Relaxed crystal structures

Ba3SiO5 (I4/mcm), relaxed in r2SCAN0:
{"group": "I4/mcm", "cell": {"a": 7.273, "c": 11.21}, "sites": [["Ba", "4a", 0, 0, 0.25], ["Ba", "8h", 0.1825, 0.6825, 0], ["Si", "4b", 0, 0.5, 0.25], ["O", "4c", 0, 0, 0], ["O", "16l", 0.1268, 0.6268, 0.3372]]}

Ba24CrSi7O40 (I-4m2), relaxed in r2SCAN0:
{"group": "I-4m2", "cell": {"a": 10.282, "c": 22.538}, "sites": [["Ba", "8g", 0.2514, 0.2514, 0], ["Ba", "8h", 0.25, 0.75, 0.25], ["Ba", "8i", 0.1824, 0, 0.3749], ["Ba", "8i", 0.1833, 0, 0.8738], ["Ba", "8i", 0.3175, 0, 0.6251], ["Ba", "8i", 0.3195, 0, 0.1262], ["Cr", "2a", 0, 0, 0], ["Si", "2b", 0, 0, 0.5], ["Si", "2c", 0, 0.5, 0.25], ["Si", "2d", 0, 0.5, 0.75], ["Si", "4e", 0, 0, 0.2502], ["Si", "4f", 0, 0.5, 0.0001], ["O", "8i", 0.1268, 0, 0.2068], ["O", "8i", 0.1268, 0, 0.5434], ["O", "8i", 0.1268, 0, 0.7064], ["O", "8i", 0.1349, 0, 0.0471], ["O", "8i", 0.373, 0, 0.2932], ["O", "8i", 0.3731, 0, 0.4567], ["O", "8i", 0.3733, 0, 0.7934], ["O", "8i", 0.3733, 0, 0.9563], ["O", "16j", 0.2493, 0.2495, 0.3744]]}

Ba24Si7O36(AsO4) (I-4m2), relaxed in r2SCAN0:
{"group": "I-4m2", "cell": {"a": 10.291, "c": 22.598}, "sites": [["Ba", "8g", 0.2501, 0.2501, 0], ["Ba", "8h", 0.2467, 0.7467, 0.25], ["Ba", "8i", 0.1793, 0, 0.1229], ["Ba", "8i", 0.1824, 0, 0.6248], ["Ba", "8i", 0.3158, 0, 0.3767], ["Ba", "8i", 0.3178, 0, 0.8755], ["Si", "2a", 0, 0, 0], ["Si", "2b", 0, 0, 0.5], ["Si", "2c", 0, 0.5, 0.25], ["Si", "4e", 0, 0, 0.2501], ["Si", "4f", 0, 0.5, 0.0003], ["As", "2d", 0, 0.5, 0.75], ["O", "8i", 0.1266, 0, 0.2937], ["O", "8i", 0.1265, 0, 0.4567], ["O", "8i", 0.1269, 0, 0.7933], ["O", "8i", 0.1271, 0, 0.957], ["O", "8i", 0.3627, 0, 0.2002], ["O", "8i", 0.3733, 0, 0.043], ["O", "8i", 0.3733, 0, 0.5436], ["O", "8i", 0.3733, 0, 0.7067], ["O", "16j", 0.2486, 0.251, 0.3759]]}

Ba24VSi7O40 (I-4m2), relaxed in r2SCAN0:
{"group": "I-4m2", "cell": {"a": 10.279, "c": 22.585}, "sites": [["Ba", "8g", 0.252, 0.252, 0], ["Ba", "8h", 0.2501, 0.7501, 0.25], ["Ba", "8i", 0.1823, 0, 0.3747], ["Ba", "8i", 0.1834, 0, 0.8734], ["Ba", "8i", 0.3176, 0, 0.6251], ["Ba", "8i", 0.3199, 0, 0.1265], ["V", "2a", 0, 0, 0], ["Si", "2b", 0, 0, 0.5], ["Si", "2c", 0, 0.5, 0.25], ["Si", "2d", 0, 0.5, 0.75], ["Si", "4e", 0, 0, 0.2503], ["Si", "4f", 0, 0.5, 0.5001], ["O", "8i", 0.1268, 0, 0.207], ["O", "8i", 0.1268, 0, 0.5433], ["O", "8i", 0.1268, 0, 0.7063], ["O", "8i", 0.1339, 0, 0.0489], ["O", "8i", 0.3729, 0, 0.2931], ["O", "8i", 0.373, 0, 0.4566], ["O", "8i", 0.3733, 0, 0.7933], ["O", "8i", 0.373, 0, 0.9566], ["O", "16j", 0.2489, 0.2493, 0.3743]]}

Ba24CrSi7O40 (I-4m2), relaxed in r2SCAN:
{"group": "I-4m2", "cell": {"a": 10.321, "c": 22.657}, "sites": [["Ba", "8g", 0.2511, 0.2511, 0], ["Ba", "8h", 0.25, 0.75, 0.25], ["Ba", "8i", 0.1824, 0, 0.3749], ["Ba", "8i", 0.1832, 0, 0.8739], ["Ba", "8i", 0.3175, 0, 0.625], ["Ba", "8i", 0.3195, 0, 0.1263], ["Cr", "2a", 0, 0, 0], ["Si", "2b", 0, 0, 0.5], ["Si", "2c", 0, 0.5, 0.25], ["Si", "2d", 0, 0.5, 0.75], ["Si", "4e", 0, 0, 0.2503], ["Si", "4f", 0, 0.5, 0.0001], ["O", "8i", 0.1271, 0, 0.2068], ["O", "8i", 0.1272, 0, 0.5435], ["O", "8i", 0.1272, 0, 0.7063], ["O", "8i", 0.1353, 0, 0.0473], ["O", "8i", 0.3726, 0, 0.2933], ["O", "8i", 0.3727, 0, 0.4566], ["O", "8i", 0.3729, 0, 0.7935], ["O", "8i", 0.3729, 0, 0.9562], ["O", "16j", 0.2493, 0.2496, 0.3745]]}

Ba24TiSi7O40 (I-4m2), relaxed in r2SCAN0:
{"group": "I-4m2", "cell": {"a": 10.285, "c": 22.59}, "sites": [["Ba", "8g", 0.2524, 0.2524, 0], ["Ba", "8h", 0.2502, 0.7502, 0.25], ["Ba", "8i", 0.1824, 0, 0.3747], ["Ba", "8i", 0.1839, 0, 0.8731], ["Ba", "8i", 0.3175, 0, 0.6251], ["Ba", "8i", 0.3205, 0, 0.1267], ["Ti", "2a", 0, 0, 0], ["Si", "2b", 0, 0, 0.5], ["Si", "2c", 0, 0.5, 0.25], ["Si", "2d", 0, 0.5, 0.75], ["Si", "4e", 0, 0, 0.2503], ["Si", "4f", 0, 0.5, 0.0003], ["O", "8i", 0.1267, 0, 0.207], ["O", "8i", 0.1267, 0, 0.5434], ["O", "8i", 0.1267, 0, 0.7064], ["O", "8i", 0.1382, 0, 0.0481], ["O", "8i", 0.3728, 0, 0.293], ["O", "8i", 0.3731, 0, 0.4569], ["O", "8i", 0.3734, 0, 0.7933], ["O", "8i", 0.3734, 0, 0.9561], ["O", "16j", 0.2489, 0.2494, 0.3742]]}

Ba24GeSi7O40 (I-4m2), relaxed in r2SCAN0:
{"group": "I-4m2", "cell": {"a": 10.284, "c": 22.525}, "sites": [["Ba", "8g", 0.252, 0.252, 0], ["Ba", "8h", 0.2501, 0.7501, 0.25], ["Ba", "8i", 0.1824, 0, 0.3747], ["Ba", "8i", 0.1835, 0, 0.874], ["Ba", "8i", 0.3175, 0, 0.6252], ["Ba", "8i", 0.319, 0, 0.1259], ["Ge", "2a", 0, 0, 0], ["Si", "2b", 0, 0, 0.5], ["Si", "2c", 0, 0.5, 0.25], ["Si", "2d", 0, 0.5, 0.75], ["Si", "4e", 0, 0, 0.2501], ["Si", "4f", 0, 0.5, 0.0001], ["O", "8i", 0.1268, 0, 0.2067], ["O", "8i", 0.1268, 0, 0.5434], ["O", "8i", 0.1267, 0, 0.7064], ["O", "8i", 0.1342, 0, 0.0471], ["O", "8i", 0.3731, 0, 0.2933], ["O", "8i", 0.3731, 0, 0.4567], ["O", "8i", 0.3733, 0, 0.7934], ["O", "8i", 0.3733, 0, 0.9562], ["O", "16j", 0.2492, 0.2495, 0.3745]]}

Ba24MnSi7O40 (I-4m2), relaxed in r2SCAN0:
{"group": "I-4m2", "cell": {"a": 10.267, "c": 22.609}, "sites": [["Ba", "8g", 0.2525, 0.2525, 0], ["Ba", "8h", 0.2503, 0.7503, 0.25], ["Ba", "8i", 0.1824, 0, 0.1262], ["Ba", "8i", 0.1821, 0, 0.6254], ["Ba", "8i", 0.318, 0, 0.375], ["Ba", "8i", 0.3193, 0, 0.8735], ["Mn", "2a", 0, 0, 0], ["Si", "2b", 0, 0, 0.5], ["Si", "2c", 0, 0.5, 0.25], ["Si", "2d", 0, 0.5, 0.75], ["Si", "4e", 0, 0, 0.2506], ["Si", "4f", 0, 0.5, 0.0005], ["O", "8i", 0.127, 0, 0.2939], ["O", "8i", 0.1271, 0, 0.4568], ["O", "8i", 0.1272, 0, 0.7925], ["O", "8i", 0.1271, 0, 0.9485], ["O", "8i", 0.3725, 0, 0.0426], ["O", "8i", 0.3732, 0, 0.2067], ["O", "8i", 0.3728, 0, 0.5438], ["O", "8i", 0.373, 0, 0.7068], ["O", "16j", 0.2489, 0.249, 0.6252]]}

Ba24Si7O36(PO4) (I-4m2), relaxed in r2SCAN0:
{"group": "I-4m2", "cell": {"a": 10.248, "c": 22.595}, "sites": [["Ba", "8g", 0.2499, 0.2499, 0], ["Ba", "8h", 0.2439, 0.7439, 0.25], ["Ba", "8i", 0.1811, 0, 0.1245], ["Ba", "8i", 0.1818, 0, 0.6248], ["Ba", "8i", 0.3153, 0, 0.3759], ["Ba", "8i", 0.3179, 0, 0.8759], ["Si", "2a", 0, 0, 0], ["Si", "2b", 0, 0, 0.5], ["Si", "2c", 0, 0.5, 0.25], ["Si", "4e", 0, 0, 0.2496], ["Si", "4f", 0, 0.5, 0.5002], ["P", "2d", 0, 0.5, 0.75], ["O", "8i", 0.1273, 0, 0.4568], ["O", "8i", 0.1271, 0, 0.9567], ["O", "8i", 0.1279, 0, 0.2925], ["O", "8i", 0.1277, 0, 0.7936], ["O", "8i", 0.3725, 0, 0.0433], ["O", "8i", 0.3725, 0, 0.707], ["O", "8i", 0.3726, 0, 0.5431], ["O", "8i", 0.379, 0, 0.2099], ["O", "16j", 0.2491, 0.2503, 0.8741]]}
